Relaxed crystal structures

V2O5 (I213), relaxed in r2SCAN+U:
{"group": "I2_13", "cell": {"a": 9.232}, "sites": [["V", "8a", 0.0737, 0.0737, 0.0737], ["O", "8a", -0.0245, -0.0245, -0.0245], ["O", "12b", 0.0796, 0, 0.25]]}

As2O5 (I213), relaxed in r2SCAN+U:
{"group": "I2_13", "cell": {"a": 8.448}, "sites": [["As", "8a", 0.0848, 0.0848, 0.0848], ["O", "8a", -0.0241, -0.0241, -0.0241], ["O", "12b", 0.1763, 0, 0.25]]}

Pd3V2O8 (R-3m), relaxed in r2SCAN+U:
{"group": "R-3m", "cell": {"a": 5.812, "c": 17.801}, "sites": [["Pd", "9e", 0.5, 0, 0], ["V", "6c", 0, 0, 0.0972], ["O", "6c", 0, 0, 0.1873], ["O", "18h", 0.1674, -0.1674, 0.0635]]}

Ca2VO4 (I41/amd), relaxed in r2SCAN+U:
{"group": "I4_1/amd", "origin": 2, "cell": {"a": 6.359, "c": 9.137}, "sites": [["Ca", "8c", 0, 0, 0], ["V", "4b", 0, 0.25, 0.375], ["O", "16h", 0, 0.0205, 0.2546]]}

PuVO4 (I41/a), relaxed in r2SCAN+U:
{"group": "I4_1/a", "origin": 2, "cell": {"a": 5.135, "c": 11.49}, "sites": [["Pu", "4a", 0, 0.25, 0.125], ["V", "4b", 0, 0.25, 0.625], ["O", "16f", 0.1403, 0.0019, 0.7054]]}

PuVO4 (I41/amd), relaxed in r2SCAN+U:
{"group": "I4_1/amd", "origin": 2, "cell": {"a": 7.3, "c": 6.417}, "sites": [["Pu", "4a", 0, 0.75, 0.125], ["V", "4b", 0, 0.25, 0.375], ["O", "16h", 0, 0.4309, 0.2037]]}

Ca3V2O8 (R-3m), relaxed in r2SCAN+U:
{"group": "R-3m", "cell": {"a": 6.707, "c": 13.896}, "sites": [["Ca", "9e", 0.5, 0, 0], ["V", "6c", 0, 0, 0.1226], ["O", "6c", 0, 0, 0.2505], ["O", "18h", 0.1403, -0.1403, 0.0862]]}
